Relaxed structures from a DFT study of the etch step (*O)3Si(OH) + H2O(g) → (*O)2Si(OH)2 + *OH (H2O breaking the Si-O back bond) on amorphous SiO2 with 4.1 OH per nm²

They can include metastable forms and reference structures, such as a clean host or a free molecule. Learned potentials proposed many of the starting structures, and made any amorphous part.

A slab (H14O61Si29), relaxed in r2SCAN+rVV10 with the first 34 atoms held:
104
Lattice="12.0481 0 0 -0.1842 12.0409 0 0 0 25" pbc="T T F"
H 6.495 8.504 6
H 1.397 2.37 6.221
H 5.891 4.253 6.189
H 11.44 11.547 6.235
O 0.269 11.591 6.618
O 0.771 2.226 6.933
O 8.161 3.645 7.092
H 10.633 4.226 7.212
Si 6.606 3.958 7.436
Si 6.571 8.685 7.449
Si 0.771 0.764 7.654
O 7.192 10.182 7.744
H 2.94 4.14 7.884
Si 9.444 3.98 8.027
O 5.941 2.668 8.148
O 7.549 7.546 8.092
O 5.076 8.57 8.086
O 2.237 0.405 8.21
O 6.488 5.182 8.481
O 9.145 0.083 8.704
O 11.695 0.874 8.784
O 9.067 5.368 8.81
O 3.884 10.753 8.875
O 9.703 2.679 8.951
Si 7.654 6.183 8.968
Si 7.948 10.878 9.001
Si 3.326 0.06 9.347
Si 10.2 1.178 9.301
Si 4.285 9.267 9.312
O 8.806 9.659 9.647
O 2.968 8.441 9.835
O 6.863 11.426 10.101
O 5.329 9.28 10.562
O 2.308 11.819 10.685
Si 3.009 4.295 9.33
O 2.997 5.889 9.472
O 4.472 1.166 9.662
Si 5.361 2.52 9.666
O 4.383 3.753 9.985
O 1.808 3.57 10.144
O 7.34 6.416 10.544
Si 2.838 7.023 10.581
O 6.53 2.645 10.803
O 10.356 1.09 10.9
Si 9.194 9.485 11.217
O 1.398 6.791 11.292
O 10.686 9.996 11.478
O 11.748 3.261 11.564
O 4.124 7.036 11.584
O 9.065 3.195 11.74
Si 1.316 3.301 11.668
O 9.006 7.974 11.733
Si 7.107 11.504 11.707
Si 10.463 2.357 11.91
Si 4.958 8.404 11.913
O 7.973 0.879 12.01
Si 7.634 2.452 11.973
Si 7.663 7.093 11.97
Si 2.008 0.281 12.138
O 8.173 10.372 12.102
O 1.972 1.911 12.222
O 0.324 11.799 12.336
O 6.405 7.996 12.483
O 1.724 4.565 12.625
O 5.861 11.389 12.741
Si 1.171 6.098 12.751
Si 11.461 10.555 12.778
O 3.994 9.265 12.874
O 7.952 6.085 13.198
O 11.706 6.092 13.347
O 0.29 9.306 13.296
O 2.735 11.603 13.27
O 10.687 1.816 13.407
O 7.198 2.781 13.504
O 1.953 7.14 13.737
O 10.426 11.178 13.877
Si 3.35 10.269 13.97
Si 1.148 8.427 14.362
Si 5.912 11.378 14.393
Si 10.351 0.639 14.463
O 8.757 0.815 14.762
Si 7.487 1.843 14.817
Si 8.156 6.506 14.764
Si 11.323 6.387 14.931
O 2.277 9.463 14.89
O 7.129 10.425 14.911
O 4.543 10.748 14.94
H 7.998 10.844 14.877
O 6.227 0.839 14.968
O 9.735 6.6 15.041
H 7.329 8.713 14.984
O 7.345 7.782 15.27
O 0.069 7.76 15.373
O 7.499 5.328 15.717
O 11.234 0.775 15.795
H 7.567 3.774 15.926
O 11.83 5.198 15.881
O 7.72 2.806 16.091
H 11.235 4.483 16.167
H 6.769 5.686 16.233
H 11.083 1.585 16.314
H 9.348 2.993 16.739
O 10.299 3.129 16.953
H 10.341 3.253 17.905

A slab (H14O61Si29), relaxed in r2SCAN+rVV10 with the first 34 atoms held:
104
Lattice="12.0481 0 0 -0.1842 12.0409 0 0 0 25" pbc="T T F"
H 6.495 8.504 6
H 1.397 2.37 6.221
H 5.891 4.253 6.189
H 11.44 11.547 6.235
O 0.269 11.591 6.618
O 0.771 2.226 6.933
O 8.161 3.645 7.092
H 10.633 4.226 7.212
Si 6.606 3.958 7.436
Si 6.571 8.685 7.449
Si 0.771 0.764 7.654
O 7.192 10.182 7.744
H 2.94 4.14 7.884
Si 9.444 3.98 8.027
O 5.941 2.668 8.148
O 7.549 7.546 8.092
O 5.076 8.57 8.086
O 2.237 0.405 8.21
O 6.488 5.182 8.481
O 9.145 0.083 8.704
O 11.695 0.874 8.784
O 9.067 5.368 8.81
O 3.884 10.753 8.875
O 9.703 2.679 8.951
Si 7.654 6.183 8.968
Si 7.948 10.878 9.001
Si 3.326 0.06 9.347
Si 10.2 1.178 9.301
Si 4.285 9.267 9.312
O 8.806 9.659 9.647
O 2.968 8.441 9.835
O 6.863 11.426 10.101
O 5.329 9.28 10.562
O 2.308 11.819 10.685
Si 3.01 4.295 9.331
O 3.006 5.891 9.462
O 4.472 1.165 9.661
Si 5.364 2.517 9.667
O 4.381 3.748 9.987
O 1.804 3.593 10.159
O 7.32 6.417 10.537
Si 2.85 7.021 10.574
O 6.531 2.636 10.803
O 10.349 1.089 10.901
Si 9.2 9.473 11.215
O 1.409 6.785 11.287
O 10.69 9.984 11.495
O 11.732 3.264 11.564
O 4.135 7.03 11.578
Si 1.299 3.305 11.674
O 8.999 7.96 11.713
Si 7.11 11.492 11.705
O 9.051 3.179 11.78
Si 10.455 2.347 11.925
Si 4.961 8.403 11.911
O 7.959 0.869 12.027
Si 7.613 2.442 11.997
Si 7.654 7.085 11.964
Si 2.014 0.279 12.142
O 8.187 10.368 12.103
O 1.956 1.913 12.221
O 0.339 11.777 12.362
O 6.408 8.002 12.488
O 1.692 4.566 12.652
O 5.872 11.331 12.736
Si 1.182 6.116 12.752
Si 11.444 10.559 12.803
O 3.972 9.26 12.853
O 7.932 6.055 13.174
O 0.259 9.299 13.336
O 2.767 11.622 13.269
O 10.719 1.8 13.411
O 11.718 6.133 13.358
O 7.131 2.765 13.513
O 1.972 7.159 13.728
O 10.398 11.196 13.882
Si 3.371 10.278 13.96
Si 1.183 8.449 14.367
Si 5.95 11.29 14.387
Si 10.321 0.658 14.491
H 8.026 10.461 14.579
Si 8.232 6.485 14.727
O 9.7 7.202 14.742
O 8.742 0.902 14.778
Si 7.407 1.835 14.837
Si 11.19 6.617 14.837
O 2.291 9.493 14.888
O 7.128 10.279 14.882
O 4.572 10.686 14.942
O 6.222 0.748 14.959
H 7.033 8.37 15.131
O 7.108 7.431 15.36
O 0.149 7.765 15.419
O 8.331 5.139 15.643
O 11.186 0.791 15.833
O 11.068 5.351 15.855
H 7.565 3.731 15.973
H 11.763 4.703 15.98
H 9.237 4.961 15.956
O 7.44 2.768 16.151
H 10.845 1.446 16.479
H 9.004 2.625 17.081
O 9.944 2.7 17.34
H 9.952 2.677 18.3

A slab (H14O61Si29), relaxed in r2SCAN+rVV10 with the first 34 atoms held:
104
Lattice="12.0481 0 0 -0.1842 12.0409 0 0 0 25" pbc="T T F"
H 6.495 8.504 6
H 1.397 2.37 6.221
H 5.891 4.253 6.189
H 11.44 11.547 6.235
O 0.269 11.591 6.618
O 0.771 2.226 6.933
O 8.161 3.645 7.092
H 10.633 4.226 7.212
Si 6.606 3.958 7.436
Si 6.571 8.685 7.449
Si 0.771 0.764 7.654
O 7.192 10.182 7.744
H 2.94 4.14 7.884
Si 9.444 3.98 8.027
O 5.941 2.668 8.148
O 7.549 7.546 8.092
O 5.076 8.57 8.086
O 2.237 0.405 8.21
O 6.488 5.182 8.481
O 9.145 0.083 8.704
O 11.695 0.874 8.784
O 9.067 5.368 8.81
O 3.884 10.753 8.875
O 9.703 2.679 8.951
Si 7.654 6.183 8.968
Si 7.948 10.878 9.001
Si 3.326 0.06 9.347
Si 10.2 1.178 9.301
Si 4.285 9.267 9.312
O 8.806 9.659 9.647
O 2.968 8.441 9.835
O 6.863 11.426 10.101
O 5.329 9.28 10.562
O 2.308 11.819 10.685
Si 3.009 4.296 9.331
O 3 5.892 9.461
O 4.473 1.165 9.662
Si 5.361 2.519 9.668
O 4.383 3.752 9.986
O 1.806 3.583 10.153
O 7.317 6.43 10.531
Si 2.843 7.02 10.576
O 6.523 2.628 10.817
O 10.329 1.085 10.903
Si 9.206 9.474 11.213
O 1.406 6.786 11.289
O 11.733 3.255 11.548
O 10.689 10.001 11.489
O 4.138 7.023 11.569
Si 1.302 3.307 11.672
O 9.001 7.965 11.717
Si 7.104 11.481 11.702
O 9.043 3.171 11.781
Si 10.455 2.349 11.92
Si 4.96 8.396 11.908
Si 7.608 2.441 12.007
Si 7.657 7.085 11.963
Si 2.013 0.282 12.143
O 7.928 0.861 12.075
O 8.191 10.369 12.104
O 1.963 1.915 12.22
O 0.332 11.795 12.365
O 6.408 7.999 12.494
O 1.693 4.569 12.639
O 5.856 11.282 12.712
Si 1.167 6.116 12.758
O 3.962 9.248 12.847
Si 11.441 10.57 12.801
O 7.944 6.03 13.14
O 0.26 9.318 13.328
O 2.766 11.615 13.267
O 10.715 1.809 13.407
O 11.707 6.141 13.354
O 7.143 2.771 13.539
O 1.962 7.166 13.725
O 10.379 11.209 13.874
Si 3.353 10.26 13.955
Si 1.159 8.446 14.367
H 7.999 10.323 14.421
Si 5.945 11.222 14.356
Si 10.343 0.67 14.492
Si 8.259 6.366 14.717
Si 7.392 1.792 14.82
O 9.714 7.082 14.786
O 6.226 0.692 14.917
O 8.783 0.979 14.853
Si 11.23 6.547 14.89
O 2.274 9.49 14.888
O 7.139 10.238 14.852
O 4.566 10.655 14.937
H 7.026 8.221 15.162
O 7.119 7.285 15.386
O 0.124 7.785 15.414
O 8.426 4.994 15.546
H 7.678 4.408 15.719
O 11.249 0.773 15.812
O 11.463 5.335 15.914
H 10.827 4.616 16.043
O 7.277 2.715 16.177
H 11.043 1.537 16.377
H 6.539 2.498 16.752
H 9.228 3.094 16.91
O 10.188 3.061 17.028
H 10.354 3.39 17.916

A slab (H14O61Si29), relaxed in r2SCAN+rVV10 with the first 34 atoms held:
104
Lattice="12.0481 0 0 -0.1842 12.0409 0 0 0 25" pbc="T T F"
H 6.495 8.504 6
H 1.397 2.37 6.221
H 5.891 4.253 6.189
H 11.44 11.547 6.235
O 0.269 11.591 6.618
O 0.771 2.226 6.933
O 8.161 3.645 7.092
H 10.633 4.226 7.212
Si 6.606 3.958 7.436
Si 6.571 8.685 7.449
Si 0.771 0.764 7.654
O 7.192 10.182 7.744
H 2.94 4.14 7.884
Si 9.444 3.98 8.027
O 5.941 2.668 8.148
O 7.549 7.546 8.092
O 5.076 8.57 8.086
O 2.237 0.405 8.21
O 6.488 5.182 8.481
O 9.145 0.083 8.704
O 11.695 0.874 8.784
O 9.067 5.368 8.81
O 3.884 10.753 8.875
O 9.703 2.679 8.951
Si 7.654 6.183 8.968
Si 7.948 10.878 9.001
Si 3.326 0.06 9.347
Si 10.2 1.178 9.301
Si 4.285 9.267 9.312
O 8.806 9.659 9.647
O 2.968 8.441 9.835
O 6.863 11.426 10.101
O 5.329 9.28 10.562
O 2.308 11.819 10.685
Si 3.015 4.299 9.331
O 3.021 5.895 9.46
O 4.471 1.163 9.658
Si 5.362 2.513 9.665
O 4.384 3.745 9.989
O 1.805 3.606 10.159
O 7.307 6.436 10.526
Si 2.851 7.021 10.575
O 6.53 2.608 10.799
O 10.341 1.097 10.903
Si 9.197 9.472 11.215
O 1.408 6.788 11.277
O 11.726 3.278 11.545
O 10.675 10.013 11.5
O 4.136 7.03 11.58
Si 1.294 3.323 11.673
O 9.002 7.959 11.715
Si 7.102 11.483 11.705
O 9.032 3.177 11.772
Si 10.448 2.368 11.914
Si 4.966 8.4 11.914
Si 7.604 2.428 12
Si 7.661 7.075 11.958
Si 2.005 0.292 12.138
O 7.955 0.853 12.067
O 8.169 10.35 12.104
O 1.956 1.927 12.214
O 0.321 11.816 12.366
O 6.407 7.972 12.512
O 1.681 4.584 12.651
Si 1.161 6.136 12.75
O 5.856 11.301 12.718
Si 11.416 10.604 12.81
O 3.977 9.256 12.857
O 7.965 5.982 13.099
O 11.7 6.182 13.339
O 2.759 11.625 13.26
O 10.711 1.844 13.408
O 0.237 9.356 13.35
O 7.099 2.764 13.504
O 1.953 7.191 13.716
O 10.338 11.252 13.864
Si 3.363 10.281 13.954
Si 1.156 8.477 14.363
H 7.982 10.286 14.425
Si 5.955 11.247 14.369
Si 10.313 0.714 14.491
Si 8.349 6.195 14.672
Si 7.366 1.857 14.849
O 9.689 7.109 14.753
O 6.243 0.711 14.921
O 8.784 1.067 14.903
Si 11.222 6.593 14.871
O 2.281 9.506 14.882
O 7.122 10.233 14.859
O 4.564 10.685 14.939
H 6.919 7.831 15.302
O 8.752 4.812 15.383
O 0.124 7.808 15.413
O 7.108 6.897 15.464
H 8.146 4.107 15.714
O 11.294 0.754 15.771
H 4.594 4.736 15.774
O 11.38 5.344 15.878
H 10.549 4.849 15.957
H 5.852 5.589 16.046
O 7.251 2.839 16.13
H 6.447 3.419 16.21
H 11.301 1.527 16.337
O 5.427 4.739 16.253

A slab (H14O61Si29), relaxed in r2SCAN+rVV10 with the first 34 atoms held:
104
Lattice="12.0481 0 0 -0.1842 12.0409 0 0 0 25" pbc="T T F"
H 6.495 8.504 6
H 1.397 2.37 6.221
H 5.891 4.253 6.189
H 11.44 11.547 6.235
O 0.269 11.591 6.618
O 0.771 2.226 6.933
O 8.161 3.645 7.092
H 10.633 4.226 7.212
Si 6.606 3.958 7.436
Si 6.571 8.685 7.449
Si 0.771 0.764 7.654
O 7.192 10.182 7.744
H 2.94 4.14 7.884
Si 9.444 3.98 8.027
O 5.941 2.668 8.148
O 7.549 7.546 8.092
O 5.076 8.57 8.086
O 2.237 0.405 8.21
O 6.488 5.182 8.481
O 9.145 0.083 8.704
O 11.695 0.874 8.784
O 9.067 5.368 8.81
O 3.884 10.753 8.875
O 9.703 2.679 8.951
Si 7.654 6.183 8.968
Si 7.948 10.878 9.001
Si 3.326 0.06 9.347
Si 10.2 1.178 9.301
Si 4.285 9.267 9.312
O 8.806 9.659 9.647
O 2.968 8.441 9.835
O 6.863 11.426 10.101
O 5.329 9.28 10.562
O 2.308 11.819 10.685
Si 2.959 4.267 9.35
O 2.975 5.866 9.488
Si 5.351 2.513 9.645
O 4.48 1.15 9.659
O 4.331 3.707 10.001
O 1.731 3.578 10.184
O 7.352 6.428 10.545
Si 2.857 7.019 10.582
O 6.609 2.638 10.652
O 10.272 1.048 10.903
Si 9.251 9.501 11.203
O 1.442 6.792 11.34
O 10.789 9.895 11.425
O 4.156 7.033 11.568
Si 1.276 3.253 11.719
O 9.006 8.007 11.739
Si 7.141 11.521 11.712
O 11.712 3.096 11.755
O 9.033 3.142 11.903
Si 4.977 8.405 11.907
Si 10.38 2.213 12.032
Si 7.529 2.51 11.976
Si 7.683 7.105 11.97
Si 2.042 0.27 12.149
O 8.316 10.486 12.075
O 7.823 0.935 12.161
O 2.014 1.895 12.242
O 0.361 11.76 12.318
O 6.419 8.002 12.491
O 1.685 4.528 12.665
Si 11.616 10.415 12.708
O 5.912 11.237 12.736
Si 1.22 6.085 12.785
O 4.017 9.236 12.898
O 0.566 9.211 13.118
O 6.712 3.056 13.248
O 7.976 6.096 13.195
O 2.793 11.604 13.271
O 11.753 6.152 13.372
O 10.475 1.513 13.473
O 2.062 7.053 13.805
O 10.649 10.891 13.922
Si 3.436 10.292 13.978
Si 1.304 8.413 14.329
Si 5.994 11.451 14.368
Si 10.734 0.353 14.569
O 6.234 0.952 14.78
Si 6.654 2.514 14.787
Si 8.234 6.52 14.756
Si 11.294 6.579 14.896
O 9.758 7.023 14.904
O 2.379 9.471 14.914
O 4.639 10.775 14.937
H 7.418 9.766 14.978
O 7.301 10.734 15.014
H 6.405 7.724 15.161
O 7.358 7.846 15.174
O 0.07 0.785 15.299
O 0.164 7.867 15.345
O 8.122 2.696 15.468
H 8.629 11.708 15.498
O 9.507 0.351 15.634
H 8.668 1.897 15.626
O 5.541 3.345 15.606
H 8.239 4.448 15.718
O 7.811 5.327 15.747
H 5.853 4.196 15.93
O 11.423 5.336 15.921
H 0.187 4.83 15.979
H 0.316 0.324 16.103

A slab (H14O61Si29), relaxed in r2SCAN+rVV10 with the first 34 atoms held:
104
Lattice="12.0481 0 0 -0.1842 12.0409 0 0 0 25" pbc="T T F"
H 6.495 8.504 6
H 1.397 2.37 6.221
H 5.891 4.253 6.189
H 11.44 11.547 6.235
O 0.269 11.591 6.618
O 0.771 2.226 6.933
O 8.161 3.645 7.092
H 10.633 4.226 7.212
Si 6.606 3.958 7.436
Si 6.571 8.685 7.449
Si 0.771 0.764 7.654
O 7.192 10.182 7.744
H 2.94 4.14 7.884
Si 9.444 3.98 8.027
O 5.941 2.668 8.148
O 7.549 7.546 8.092
O 5.076 8.57 8.086
O 2.237 0.405 8.21
O 6.488 5.182 8.481
O 9.145 0.083 8.704
O 11.695 0.874 8.784
O 9.067 5.368 8.81
O 3.884 10.753 8.875
O 9.703 2.679 8.951
Si 7.654 6.183 8.968
Si 7.948 10.878 9.001
Si 3.326 0.06 9.347
Si 10.2 1.178 9.301
Si 4.285 9.267 9.312
O 8.806 9.659 9.647
O 2.968 8.441 9.835
O 6.863 11.426 10.101
O 5.329 9.28 10.562
O 2.308 11.819 10.685
Si 2.96 4.27 9.351
O 2.982 5.868 9.493
Si 5.35 2.513 9.645
O 4.479 1.15 9.659
O 4.33 3.706 10.004
O 1.732 3.58 10.186
O 7.356 6.429 10.545
Si 2.867 7.022 10.588
O 6.601 2.644 10.663
O 10.274 1.046 10.903
Si 9.254 9.5 11.201
O 1.45 6.786 11.342
O 10.797 9.891 11.406
O 4.165 7.037 11.573
Si 1.277 3.252 11.719
O 9.014 8.006 11.737
Si 7.139 11.512 11.712
O 11.715 3.094 11.758
O 9.038 3.139 11.905
Si 4.984 8.414 11.916
Si 10.384 2.207 12.033
Si 7.537 2.502 11.972
Si 7.683 7.113 11.971
Si 2.039 0.267 12.148
O 8.33 10.494 12.071
O 7.822 0.93 12.159
O 2.017 1.895 12.247
O 0.356 11.76 12.308
O 6.436 8.03 12.48
O 1.692 4.523 12.671
Si 11.625 10.402 12.689
O 5.908 11.233 12.73
Si 1.217 6.081 12.785
O 4.002 9.245 12.886
O 0.582 9.201 13.09
O 7.966 6.107 13.197
O 6.741 3.051 13.265
O 2.782 11.608 13.277
O 11.749 6.149 13.364
O 10.476 1.509 13.477
O 2.058 7.041 13.814
O 10.658 10.862 13.91
Si 3.431 10.291 13.979
Si 1.302 8.412 14.318
Si 6.001 11.412 14.371
Si 10.721 0.322 14.547
O 6.237 0.929 14.769
Si 6.649 2.483 14.787
Si 8.2 6.534 14.765
Si 11.296 6.571 14.894
O 9.751 6.954 14.914
O 2.366 9.475 14.911
O 4.623 10.785 14.935
O 7.234 10.572 14.984
H 4.782 3.659 15.144
H 7.31 8.638 15.093
H 8.042 11.08 15.224
O 0.054 0.733 15.302
O 7.22 7.69 15.286
O 0.147 7.88 15.326
O 9.437 0.225 15.541
O 8.069 2.541 15.58
O 5.591 3.414 15.599
H 8.987 1.082 15.712
H 8.393 3.451 15.719
O 7.928 5.222 15.698
O 11.497 5.342 15.927
H 0.356 0.173 16.02
H 7.019 5.097 15.997
H 0.33 5.069 16.183

A slab (H14O61Si29), relaxed in r2SCAN+rVV10 with the first 34 atoms held:
104
Lattice="12.0481 0 0 -0.1842 12.0409 0 0 0 25" pbc="T T F"
H 6.495 8.504 6
H 1.397 2.37 6.221
H 5.891 4.253 6.189
H 11.44 11.547 6.235
O 0.269 11.591 6.618
O 0.771 2.226 6.933
O 8.161 3.645 7.092
H 10.633 4.226 7.212
Si 6.606 3.958 7.436
Si 6.571 8.685 7.449
Si 0.771 0.764 7.654
O 7.192 10.182 7.744
H 2.94 4.14 7.884
Si 9.444 3.98 8.027
O 5.941 2.668 8.148
O 7.549 7.546 8.092
O 5.076 8.57 8.086
O 2.237 0.405 8.21
O 6.488 5.182 8.481
O 9.145 0.083 8.704
O 11.695 0.874 8.784
O 9.067 5.368 8.81
O 3.884 10.753 8.875
O 9.703 2.679 8.951
Si 7.654 6.183 8.968
Si 7.948 10.878 9.001
Si 3.326 0.06 9.347
Si 10.2 1.178 9.301
Si 4.285 9.267 9.312
O 8.806 9.659 9.647
O 2.968 8.441 9.835
O 6.863 11.426 10.101
O 5.329 9.28 10.562
O 2.308 11.819 10.685
Si 2.959 4.273 9.35
O 2.984 5.871 9.489
Si 5.348 2.513 9.643
O 4.479 1.149 9.658
O 4.327 3.705 10.001
O 1.726 3.594 10.185
O 7.349 6.422 10.546
Si 2.871 7.022 10.586
O 6.602 2.639 10.656
O 10.274 1.057 10.905
Si 9.254 9.496 11.201
O 1.456 6.79 11.347
O 10.794 9.889 11.426
O 4.169 7.037 11.57
Si 1.27 3.265 11.717
O 9.006 8 11.728
Si 7.142 11.509 11.711
O 11.703 3.119 11.751
O 9.018 3.147 11.906
Si 4.984 8.413 11.916
Si 10.374 2.23 12.025
Si 7.519 2.5 11.977
Si 7.676 7.107 11.971
Si 2.04 0.276 12.146
O 8.336 10.496 12.07
O 7.818 0.928 12.159
O 2 1.901 12.236
O 0.36 11.763 12.321
O 6.433 8.026 12.49
O 1.684 4.53 12.677
Si 11.615 10.417 12.708
O 5.919 11.203 12.727
Si 1.243 6.092 12.795
O 3.993 9.249 12.875
O 0.566 9.211 13.117
O 7.971 6.101 13.202
O 6.702 3.038 13.255
O 2.794 11.625 13.272
O 11.775 6.161 13.392
O 10.477 1.546 13.477
O 2.081 7.068 13.809
O 10.647 10.896 13.923
Si 3.442 10.306 13.967
Si 1.333 8.434 14.323
Si 6.02 11.372 14.367
Si 10.682 0.358 14.551
Si 8.294 6.567 14.736
O 9.764 7.281 14.74
O 6.277 0.88 14.765
Si 6.534 2.468 14.766
Si 11.254 6.714 14.843
O 2.379 9.506 14.913
O 4.635 10.767 14.934
O 7.23 10.502 14.989
H 7.216 8.507 15.179
H 8.036 11.011 15.22
O 12.034 0.777 15.356
O 5.295 3.305 15.379
O 7.201 7.554 15.365
O 0.199 7.903 15.357
O 9.366 0.272 15.504
O 7.911 2.62 15.626
H 8.902 1.121 15.668
H 8.187 3.561 15.682
O 8.43 5.228 15.674
O 11.184 5.496 15.934
H 11.904 4.864 15.995
H 0.289 0.19 16.052
H 9.313 5.19 16.08
H 5.166 3.288 16.328

A slab (H14O61Si29), relaxed in r2SCAN+rVV10 with the first 34 atoms held:
104
Lattice="12.0481 0 0 -0.1842 12.0409 0 0 0 25" pbc="T T F"
H 6.495 8.504 6
H 1.397 2.37 6.221
H 5.891 4.253 6.189
H 11.44 11.547 6.236
O 0.269 11.59 6.618
O 0.771 2.226 6.933
O 8.161 3.645 7.092
H 10.634 4.226 7.212
Si 6.606 3.958 7.436
Si 6.571 8.685 7.449
Si 0.771 0.764 7.654
O 7.192 10.182 7.744
H 2.94 4.14 7.884
Si 9.444 3.98 8.027
O 5.941 2.668 8.148
O 7.549 7.546 8.092
O 5.076 8.57 8.086
O 2.237 0.405 8.21
O 6.488 5.182 8.481
O 9.145 0.083 8.704
O 11.695 0.874 8.784
O 9.067 5.368 8.81
O 3.884 10.753 8.875
O 9.703 2.679 8.951
Si 7.654 6.183 8.968
Si 7.948 10.878 9
Si 3.326 0.06 9.346
Si 10.2 1.178 9.301
Si 4.285 9.267 9.312
O 8.806 9.659 9.647
O 2.968 8.441 9.835
O 6.863 11.426 10.101
O 5.329 9.28 10.562
O 2.308 11.819 10.685
Si 2.959 4.273 9.351
O 2.983 5.87 9.491
Si 5.349 2.513 9.644
O 4.478 1.151 9.659
O 4.327 3.705 10.004
O 1.727 3.593 10.187
O 7.348 6.421 10.546
Si 2.869 7.022 10.588
O 6.603 2.64 10.655
O 10.277 1.059 10.905
Si 9.255 9.497 11.202
O 1.454 6.789 11.349
O 10.795 9.889 11.428
O 4.167 7.036 11.572
Si 1.271 3.263 11.719
O 9.005 8 11.727
Si 7.142 11.509 11.711
O 11.706 3.12 11.756
O 9.021 3.146 11.907
Si 4.983 8.415 11.916
Si 10.376 2.229 12.028
Si 7.522 2.5 11.976
Si 7.676 7.107 11.97
Si 2.042 0.273 12.147
O 8.337 10.496 12.069
O 7.816 0.929 12.158
O 2.005 1.901 12.238
O 0.363 11.76 12.324
O 6.431 8.024 12.489
O 1.697 4.529 12.678
Si 11.614 10.417 12.713
O 5.919 11.2 12.726
Si 1.243 6.091 12.799
O 3.991 9.248 12.873
O 0.564 9.208 13.12
O 6.698 3.045 13.249
O 7.966 6.1 13.201
O 2.801 11.626 13.272
O 11.782 6.153 13.405
O 10.478 1.542 13.476
O 2.086 7.066 13.809
O 10.646 10.898 13.926
Si 3.446 10.307 13.969
Si 1.338 8.434 14.324
Si 6.022 11.373 14.368
Si 10.683 0.36 14.557
Si 8.299 6.573 14.733
O 9.771 7.277 14.728
O 6.266 0.884 14.751
Si 6.522 2.47 14.768
H 4.739 3.804 14.898
Si 11.26 6.712 14.855
O 2.384 9.504 14.912
O 4.642 10.759 14.934
O 7.239 10.511 14.986
H 7.235 8.527 15.173
H 8.039 11.026 15.226
O 7.209 7.572 15.349
O -0.011 0.78 15.355
O 0.211 7.9 15.363
O 9.368 0.276 15.51
O 5.303 3.273 15.462
O 7.894 2.618 15.625
H 8.901 1.124 15.676
H 8.162 3.558 15.708
O 8.42 5.236 15.671
O 11.181 5.511 15.959
H 0.262 0.236 16.095
H 9.279 5.206 16.123
H 11.967 5.017 16.201
